Computed properties of SrCaHf3O8 (Cm)

This crystal was built from Ca2Hf3O8 (C2/m; itself a constructed crystal) by replacing 50% of the Ca by Sr in an ordered pattern.

How was it computed?
Structure relaxed by r2SCAN in our DFT code. Also run on that structure: the hybrid HSE06 (our DFT code). Relaxed separately: PBEsol (our DFT code).

Computing times, on virtual CPUs of a shared AMD EPYC server
Method | k-points | One run
r2SCAN (our DFT code) | 5×5×5 | 2.6 min on 1 CPU
PBEsol (our DFT code) | 5×5×5 | 94 s on 1 CPU
r2SCAN+D3(BJ)-ATM (our DFT code) | 5×5×5 | 93 s on 1 CPU
HSE06 (our DFT code) | 3×3×3 | 98 s on 1 CPU
HSE12 (our DFT code) | 3×3×3 | 2 min on 1 CPU
HSE06+BSE (VASP) | 4×4×4 | not given
One run is the wall time to compute the 13-atom cell from scratch, at fixed geometry with those k-points, plus any analysis of its bands, orbitals and charges, which differs between methods. The time of a method with +BSE in its name includes its semilocal bands and screening, but not the run whose gap it borrows.

Where are the atoms?
data_SrCaHf3O8
_symmetry_space_group_name_H-M 'Cm'
_symmetry_Int_Tables_number 8
_cell_length_a 11.548
_cell_length_b 6.49
_cell_length_c 5.418
_cell_angle_alpha 90
_cell_angle_beta 110.78
_cell_angle_gamma 90
loop_
_atom_site_label
_atom_site_fract_x
_atom_site_fract_y
_atom_site_fract_z
O1 0.0991 0 0.4094
O2 0.9017 0 0.5909
O3 0.3963 0 0.5429
O4 0.6042 0 0.4351
O5 0.1043 0.2249 0.8979
O6 0.3917 0.2892 0.111
Sr1 0.2825 0 0.8483
Ca1 0.7222 0 0.1584
Hf1 0.9993 0 0.999
Hf2 0.0014 0.2633 0.4991

What is known of its stability?
At 0 K, r2SCAN finds no imaginary vibration at the zone centre. Its r2SCAN energy of mixing from Ca2Hf3O8 and Sr2Hf3O8 in the C2/m structure is +5 meV/atom.

What does the calculation predict?
Property | r2SCAN | HSE06 | PBEsol
Band gap (eV) | 4.78 | 5.89 | 4.15
Formation energy (eV/atom) | −3.618 | n/a | −3.399
Volume per atom (Å³) | 14.60 | n/a | 14.41
Mean static permittivity | 14.5 | n/a | 15.4
Bulk modulus (GPa) | n/a | n/a | 119
Harmonic-mean electron mass (m_e) | 1.102 | n/a | 1.038

In r2SCAN the gap is indirect; the valence edge is mainly O p; the conduction edge is mainly Hf d. Excitons were added by the Bethe-Salpeter equation (HSE06+BSE, in VASP), on PBEsol bands moved rigidly to the gap of HSE06. In tests, such excitons' binding energies lay up to 35% above those of published calculations. The ions are held still. In a polar crystal their screening weakens the real binding, at times severalfold if it is well under 1 eV. The equation's k-mesh and limited bands can put its refractive index 5% off, or 10% near the absorption edge. HSE06's gap is often 1 to 3 eV too narrow in a wide-gap crystal, and about 1 eV in a thin film, which puts the excitons too low by as much, and an index up to 15% too high. In HSE06+BSE, the lowest direct exciton's binding energy is 0.88 eV, the lowest bright exciton's energy is 5.23 eV and the mean refractive index at 589 nm is 2.00. The binding energy counts from the smallest direct gap, and that exciton is bright.